Relaxed surfaces of AgRu15Ti16 (Fm-3m)

Miller indices refer to the conventional cell with roughly a = 12.3 Å. A slab's termination, or an adsorbate's site, needn't be the most stable one. Unless it was free, the lattice is the bulk crystal's, which may come from another functional.

A (110) slab (3 Ag, 45 Ru and 48 Ti atoms), relaxed in r2SCAN with the first 32 atoms held:
96
Lattice="8.7007 0 0 0 12.3046 0 0 0 25.6155" pbc="T T F"
Ru 2.179 0 11.744
Ru 6.522 0 11.744
Ru 2.175 3.076 11.74
Ru 6.525 3.076 11.74
Ti 0 4.622 11.729
Ti 4.35 4.586 11.7
Ru 2.171 6.152 11.736
Ru 6.529 6.152 11.736
Ti 0 7.682 11.729
Ti 4.35 7.718 11.7
Ru 2.175 9.228 11.74
Ru 6.525 9.228 11.74
Ti 4.35 1.53 11.752
Ti 0 1.566 11.78
Ti 0 10.738 11.78
Ti 4.35 10.775 11.752
Ru 0 0 13.915
Ru 4.35 0 13.915
Ti 2.187 1.53 13.915
Ti 6.514 1.53 13.915
Ru 0 3.076 13.915
Ru 4.35 3.071 13.915
Ti 2.135 4.586 13.915
Ti 6.565 4.586 13.915
Ru 0 6.152 13.915
Ag 4.35 6.152 13.915
Ti 2.135 7.718 13.915
Ti 6.565 7.718 13.915
Ru 0 9.228 13.915
Ru 4.35 9.234 13.915
Ti 2.187 10.775 13.915
Ti 6.514 10.775 13.915
Ti 0 1.648 7.274
Ti 0 10.657 7.274
Ti 4.35 1.526 7.374
Ti 0 4.623 7.38
Ti 4.35 4.619 7.376
Ti 0 7.681 7.38
Ti 4.35 7.686 7.376
Ti 4.35 10.779 7.374
Ru 2.145 3.086 7.538
Ru 6.556 3.086 7.538
Ru 2.197 6.152 7.544
Ru 6.504 6.152 7.544
Ru 2.145 9.219 7.538
Ru 6.556 9.219 7.538
Ru 2.205 0 7.553
Ru 6.496 0 7.553
Ti 2.218 1.561 9.522
Ti 6.483 1.561 9.522
Ti 2.17 4.618 9.528
Ti 6.53 4.618 9.528
Ti 2.17 7.686 9.528
Ti 6.53 7.686 9.528
Ti 2.218 10.743 9.522
Ti 6.483 10.743 9.522
Ag 0 0 9.557
Ru 4.35 0 9.594
Ru 0 3.073 9.573
Ru 4.35 3.074 9.567
Ru 0 6.152 9.576
Ru 4.35 6.152 9.581
Ru 0 9.231 9.573
Ru 4.35 9.23 9.567
Ru 2.159 0 16.095
Ru 6.541 0 16.095
Ti 4.35 1.538 16.082
Ti 0 1.556 16.125
Ru 2.179 3.073 16.08
Ru 6.521 3.073 16.08
Ti 0 4.616 16.128
Ru 2.164 6.152 16.079
Ru 6.536 6.152 16.079
Ti 0 7.689 16.128
Ru 2.179 9.231 16.08
Ru 6.521 9.231 16.08
Ti 0 10.749 16.125
Ti 4.35 10.767 16.082
Ti 4.35 4.601 16.164
Ti 4.35 7.703 16.164
Ru 4.35 0 18.096
Ru 0 3.046 18.12
Ru 4.35 3.103 18.113
Ru 0 6.152 18.107
Ru 4.35 6.152 18.11
Ru 4.35 9.201 18.113
Ru 0 9.258 18.12
Ti 2.301 1.593 18.273
Ti 6.4 1.593 18.273
Ti 2.151 4.619 18.28
Ti 6.55 4.619 18.28
Ti 2.151 7.686 18.28
Ti 6.55 7.686 18.28
Ti 2.301 10.712 18.273
Ti 6.4 10.712 18.273
Ag 0 0 18.383

A (111) slab (2 Ag, 30 Ru and 32 Ti atoms), relaxed in r2SCAN with the first 28 atoms held:
64
Lattice="8.7007 0 0 -4.3503 7.535 0 0 0 28.9081" pbc="T T F"
Ti 0 5.023 11.741
Ti 2.187 1.262 11.785
Ti 6.514 1.262 11.785
Ti 4.35 5.01 11.785
Ru 0 0 12.678
Ru 4.35 0.005 12.675
Ru 2.179 3.765 12.675
Ru 6.522 3.765 12.675
Ti 0 2.466 13.55
Ti -2.215 6.302 13.55
Ti 2.215 6.302 13.55
Ti 4.35 2.512 13.552
Ru 2.175 1.256 14.454
Ru 6.525 1.256 14.454
Ag 0 5.023 14.454
Ru 4.35 5.023 14.454
Ti 0 0 15.356
Ti 4.35 0.046 15.358
Ti 2.215 3.745 15.358
Ti 6.486 3.745 15.358
Ru 0 2.507 16.233
Ru 4.35 2.512 16.23
Ru -2.179 6.281 16.233
Ru 2.179 6.281 16.233
Ti 2.164 1.249 17.123
Ti 6.537 1.249 17.123
Ti 4.35 5.037 17.123
Ti 0 5.023 17.167
Ag 0 0 7.386
Ti 4.35 2.512 8.367
Ti 0 2.613 8.39
Ti -2.088 6.229 8.39
Ti 2.088 6.229 8.39
Ru 2.187 1.263 9.202
Ru 6.514 1.263 9.202
Ru 4.35 5.01 9.202
Ru 0 5.023 9.256
Ti 4.35 0.018 9.944
Ti 2.191 3.758 9.944
Ti 6.51 3.758 9.944
Ti 0 0 10.016
Ru 0 2.508 10.891
Ru 4.35 2.512 10.884
Ru -2.178 6.281 10.891
Ru 2.178 6.281 10.891
Ru 0 0 17.987
Ru 4.35 0 17.993
Ru -2.175 3.767 17.993
Ru 2.175 3.767 17.993
Ti 0 2.506 18.919
Ti -2.18 6.282 18.919
Ti 2.18 6.282 18.919
Ti 4.35 2.512 19.007
Ru 2.222 1.283 19.717
Ru 6.478 1.283 19.717
Ru 4.35 4.969 19.717
Ru 0 5.023 19.752
Ti 0 0 20.602
Ti 4.35 0.028 20.592
Ti 2.199 3.754 20.592
Ti 6.501 3.754 20.592
Ru 0 2.49 21.242
Ru -2.194 6.29 21.242
Ru 2.194 6.29 21.242

A (331) slab (4 Ag, 60 Ru and 64 Ti atoms), relaxed in r2SCAN with the first 56 atoms held:
128
Lattice="8.7007 0 0 4.3503 18.9626 0 0 0 27.037" pbc="T T F"
Ti 2.187 2.487 11.233
Ti 6.514 2.487 11.233
Ti 8.701 11.94 11.199
Ti 4.35 11.982 11.218
Ru 4.35 0.998 11.584
Ru 8.701 0.998 11.584
Ru 6.525 10.479 11.584
Ru 10.876 10.479 11.584
Ti 6.537 18.472 11.935
Ti 10.864 18.472 11.935
Ti 4.35 9.019 11.969
Ti 8.701 8.977 11.95
Ru 2.171 7.486 12.294
Ru 6.529 7.486 12.294
Ru 4.35 16.967 12.29
Ru 8.701 16.972 12.289
Ti 6.486 15.497 12.636
Ti 10.916 15.497 12.636
Ti 4.35 5.97 12.688
Ti 8.701 5.999 12.652
Ru 2.175 4.491 12.996
Ru 6.525 4.491 12.996
Ru 4.35 13.972 12.996
Ag 8.701 13.972 12.996
Ti 4.35 2.984 13.339
Ti 8.701 3.012 13.304
Ti 6.486 12.448 13.355
Ti 10.916 12.448 13.355
Ru 2.179 1.496 13.698
Ru 6.522 1.496 13.698
Ru 4.35 10.978 13.701
Ru 8.701 10.973 13.703
Ti 4.35 0.005 14.041
Ti 4.35 18.926 14.022
Ti 6.537 9.473 14.056
Ti 10.864 9.473 14.056
Ru 4.35 7.984 14.407
Ru 8.701 7.984 14.407
Ru 6.525 17.466 14.407
Ru 10.876 17.466 14.407
Ti 2.164 6.495 14.758
Ti 6.537 6.495 14.758
Ti 4.35 15.963 14.773
Ti 8.701 16.005 14.792
Ru 4.35 4.99 15.113
Ru 8.701 4.996 15.112
Ru 6.522 14.472 15.117
Ru 10.88 14.472 15.117
Ti 2.215 3.52 15.459
Ti 6.486 3.52 15.459
Ti 4.35 12.985 15.475
Ti 8.701 12.956 15.511
Ru 4.35 1.996 15.819
Ag 8.701 1.996 15.819
Ru 6.525 11.477 15.819
Ru 10.876 11.477 15.819
Ag 4.35 18.931 7.303
Ru 4.35 0.016 7.688
Ti 6.61 17.356 7.828
Ti 10.791 17.356 7.828
Ru 8.701 15.929 8.23
Ru 4.35 15.979 8.205
Ti 6.503 14.419 8.394
Ti 10.898 14.419 8.394
Ru 4.35 12.985 8.928
Ru 8.701 12.981 8.923
Ru 2.164 3.308 9.002
Ru 6.537 3.308 9.002
Ti 6.496 11.456 9.117
Ti 10.906 11.456 9.117
Ti 4.35 1.994 9.19
Ti 8.701 2.003 9.237
Ru 2.144 0.43 9.499
Ru 6.557 0.43 9.499
Ru 4.35 9.973 9.635
Ru 8.701 10.03 9.619
Ti 2.053 8.527 9.822
Ti 6.647 8.527 9.822
Ti 4.35 17.945 9.781
Ti 8.701 17.976 9.828
Ag 4.35 6.971 10.115
Ru 6.531 16.442 10.195
Ru 10.871 16.442 10.195
Ru 8.701 6.986 10.328
Ti 2.089 5.419 10.534
Ti 6.611 5.419 10.534
Ti 4.35 14.943 10.5
Ti 8.701 14.951 10.456
Ru 4.35 4.043 10.925
Ru 8.701 4.005 10.914
Ru 6.517 13.466 10.9
Ru 10.884 13.466 10.9
Ti 2.219 0.505 16.216
Ti 6.482 0.505 16.216
Ti 4.35 9.95 16.223
Ti 8.701 9.954 16.237
Ru 2.176 8.552 16.466
Ru 6.525 8.552 16.466
Ru 4.35 17.988 16.505
Ru 8.701 17.987 16.517
Ti 4.35 7.036 16.897
Ti 8.701 7.063 16.921
Ti 6.517 16.492 16.902
Ti 10.885 16.492 16.902
Ru 2.153 5.517 17.055
Ru 6.548 5.517 17.055
Ru 4.35 15.002 17.216
Ru 8.701 15.006 17.209
Ti 4.35 4.033 17.578
Ti 8.701 4.178 17.619
Ti 6.528 13.471 17.621
Ti 10.873 13.471 17.621
Ru 2.198 2.497 17.757
Ru 6.503 2.497 17.757
Ru 4.35 12.035 17.804
Ru 8.701 12.028 17.813
Ti 6.518 10.529 18.133
Ti 10.883 10.529 18.133
Ti 4.35 1.057 18.295
Ti 8.701 0.962 18.416
Ru 6.489 18.455 18.496
Ru 10.912 18.455 18.496
Ti 4.35 17.012 18.993
Ti 8.701 17.026 18.98
Ru 6.539 15.434 19.158
Ru 10.863 15.434 19.158
Ti 4.35 14.006 19.495
Ti 8.701 14.03 19.504

A (311) slab (3 Ag, 45 Ru and 48 Ti atoms), relaxed in r2SCAN with the first 36 atoms held:
96
Lattice="8.7007 0 0 -4.3503 14.4284 0 0 0 25.807" pbc="T T F"
Ti 0 5.233 11.037
Ti 4.35 5.223 10.992
Ti -2.215 12.449 11.06
Ti 2.215 12.449 11.06
Ru 0 2.623 11.498
Ru 4.35 2.623 11.498
Ru -2.175 9.838 11.498
Ru 2.175 9.838 11.498
Ti -2.135 7.226 11.937
Ti 2.135 7.226 11.937
Ti 0 0.014 11.96
Ti 4.35 0.024 12.004
Ru 2.171 4.587 12.424
Ru 6.529 4.587 12.424
Ru 0 11.803 12.431
Ru 4.35 11.805 12.426
Ti 2.164 1.971 12.882
Ti 6.537 1.971 12.882
Ti 0 9.189 12.902
Ti 4.35 9.23 12.881
Ru 0 6.558 13.353
Ag 4.35 6.558 13.353
Ru -2.175 13.773 13.353
Ru 2.175 13.773 13.353
Ti 0 3.928 13.805
Ti 4.35 3.887 13.826
Ti -2.164 11.146 13.824
Ti 2.164 11.146 13.824
Ru 0 1.314 14.276
Ru 4.35 1.312 14.281
Ru -2.171 8.529 14.282
Ru 2.171 8.529 14.282
Ti 0 13.103 14.747
Ti 4.35 13.093 14.702
Ti 2.135 5.891 14.77
Ti 6.565 5.891 14.77
Ti 2.168 4.577 7.485
Ti 6.532 4.577 7.485
Ru 2.148 1.988 8.048
Ru 6.552 1.988 8.048
Ru 0 9.122 8.042
Ru 4.35 9.077 8.009
Ti 0 6.672 8.34
Ti 4.35 6.683 8.322
Ti -2.423 13.901 8.291
Ti 2.423 13.901 8.291
Ru 0 4.103 8.687
Ru 4.35 4.089 8.687
Ru -2.165 11.267 8.935
Ru 2.165 11.267 8.935
Ti 0 1.436 9.145
Ti 4.35 1.465 9.077
Ti -2.184 8.612 9.097
Ti 2.184 8.612 9.097
Ag 0 13.195 9.475
Ru 2.169 5.931 9.615
Ru 6.532 5.931 9.615
Ru 4.35 13.223 9.658
Ti 4.35 10.532 10.012
Ti 2.177 3.266 10.103
Ti 6.523 3.266 10.103
Ti 0 10.502 10.098
Ru 2.176 0.639 10.593
Ru 6.524 0.639 10.593
Ru 0 7.872 10.603
Ru 4.35 7.868 10.595
Ru 2.173 3.272 15.172
Ru 6.527 3.272 15.172
Ru 0 10.513 15.185
Ru 4.35 10.483 15.171
Ti 2.192 0.622 15.701
Ti 6.508 0.622 15.701
Ti 0 7.902 15.68
Ti 4.35 7.904 15.725
Ru -2.202 12.367 16.115
Ru 2.202 12.367 16.115
Ru 0 5.207 16.158
Ru 4.35 5.189 16.176
Ti 0 2.588 16.624
Ti 4.35 2.526 16.669
Ti -2.162 9.77 16.677
Ti 2.162 9.77 16.677
Ru 0 14.291 16.84
Ru 2.169 7.044 17.094
Ru 6.532 7.044 17.094
Ag 4.35 14.297 17.257
Ti 2.168 4.469 17.445
Ti 6.533 4.469 17.445
Ti 4.35 11.606 17.413
Ti 0 11.74 17.434
Ru 2.142 2.008 17.735
Ru 6.558 2.008 17.735
Ru 4.35 9.138 17.736
Ru 0 9.167 17.723
Ti 4.35 6.546 18.294
Ti 0 6.574 18.298

A (210) slab (4 Ag, 60 Ru and 64 Ti atoms), relaxed in r2SCAN with the first 40 atoms held:
128
Lattice="12.3046 0 0 -6.1523 13.7569 0 0 0 25.7201" pbc="T T F"
Ti 4.586 3.402 11.501
Ti 7.718 3.402 11.501
Ti -1.53 3.45 11.484
Ti 1.53 3.45 11.484
Ti -1.566 10.305 11.45
Ti 1.566 10.305 11.45
Ti 4.622 10.321 11.499
Ti 7.682 10.321 11.499
Ru 0 1.376 12.176
Ru 3.076 1.376 12.176
Ru 6.152 1.376 12.176
Ru 9.228 1.376 12.176
Ru 0 8.249 12.173
Ru -3.076 8.254 12.176
Ru 3.076 8.254 12.176
Ru 6.152 8.259 12.178
Ti -1.53 6.187 12.853
Ti 1.53 6.187 12.853
Ti 4.586 6.203 12.901
Ti 7.718 6.203 12.901
Ti -4.622 13.058 12.867
Ti -1.566 13.107 12.851
Ti 1.566 13.107 12.851
Ti 4.622 13.058 12.867
Ru 0 4.13 13.547
Ru 3.076 4.127 13.552
Ru 6.152 4.125 13.557
Ru 9.228 4.127 13.552
Ru -3.082 11.006 13.552
Ag 0 11.006 13.552
Ru 3.082 11.006 13.552
Ru 6.152 11.006 13.552
Ti 1.566 2.051 14.202
Ti 10.738 2.051 14.202
Ti 4.622 8.953 14.236
Ti 7.682 8.953 14.236
Ti 4.622 2.067 14.25
Ti 7.682 2.067 14.25
Ti -1.566 8.904 14.252
Ti 1.566 8.904 14.252
Ti -1.532 8.741 7.493
Ti 1.544 8.722 7.493
Ti 4.612 8.746 7.491
Ti 7.686 8.757 7.497
Ti 7.673 2.08 7.65
Ag -0.024 0.308 7.799
Ru 0.003 6.934 8.201
Ru 3.077 6.926 8.211
Ru -3.06 6.963 8.198
Ru 6.149 6.978 8.212
Ru -3.12 13.679 8.27
Ru 0.023 13.746 8.284
Ru 3.087 13.719 8.265
Ti 4.554 4.757 8.569
Ti 7.771 4.89 8.633
Ti -1.54 4.795 8.679
Ti 1.539 4.794 8.708
Ti -1.531 11.756 8.716
Ti 1.526 11.784 8.671
Ti -4.577 11.782 8.787
Ti 4.567 11.752 8.774
Ru 6.214 2.829 9.413
Ru 9.175 2.822 9.429
Ru -0.001 9.648 9.381
Ru -3.084 9.682 9.39
Ru 3.085 9.66 9.387
Ru 6.151 9.697 9.394
Ru -0.014 2.862 9.521
Ru 3.106 2.9 9.513
Ti 4.615 0.75 10.037
Ti 10.767 0.753 10.042
Ti 7.686 0.671 10.134
Ti 1.542 0.754 10.059
Ti -1.522 7.542 10.146
Ti 1.529 7.54 10.15
Ti 4.579 7.606 10.138
Ti 7.719 7.616 10.149
Ru -0.002 5.502 10.81
Ru 3.084 5.503 10.815
Ag 6.128 5.477 10.77
Ru 9.233 5.496 10.8
Ru -3.082 12.378 10.819
Ru -0.014 12.355 10.808
Ru 3.085 12.363 10.81
Ru 6.157 12.384 10.805
Ru 0.001 0.003 14.93
Ru 6.151 0 14.877
Ru 0.004 6.889 14.885
Ru 3.074 6.888 14.897
Ru 6.156 6.887 14.905
Ru 9.22 6.893 14.904
Ru -3.085 13.746 14.908
Ru 3.071 13.735 14.887
Ti -1.566 4.816 15.634
Ti 1.565 4.836 15.638
Ti -4.622 11.68 15.578
Ti -1.556 11.743 15.624
Ti 4.596 11.69 15.57
Ti 4.61 4.745 15.686
Ti 7.686 4.748 15.68
Ti 1.56 11.663 15.742
Ru 3.042 2.616 16.216
Ru 6.146 2.622 16.2
Ru 9.26 2.614 16.202
Ru -3.082 9.61 16.336
Ru -0.052 9.584 16.278
Ru 3.132 9.577 16.271
Ru 6.152 9.595 16.335
Ag 0.006 2.715 16.44
Ti 1.603 0.55 17.023
Ti 10.703 0.558 17.041
Ti 4.611 0.721 17.015
Ti 7.685 0.747 16.991
Ti -1.539 7.481 16.994
Ti 4.621 7.475 16.978
Ti 7.684 7.472 16.998
Ti 1.532 7.57 17.029
Ru 0.01 5.631 17.414
Ru 3.053 5.62 17.425
Ru 6.15 5.577 17.438
Ru 9.243 5.584 17.427
Ru -3.051 12.288 17.536
Ru 6.137 12.276 17.528
Ru -0.03 12.493 17.455
Ru 3.058 12.471 17.48
Ti -1.466 10.421 18.145
Ti 4.575 10.409 18.14
Ti -4.613 10.502 18.241
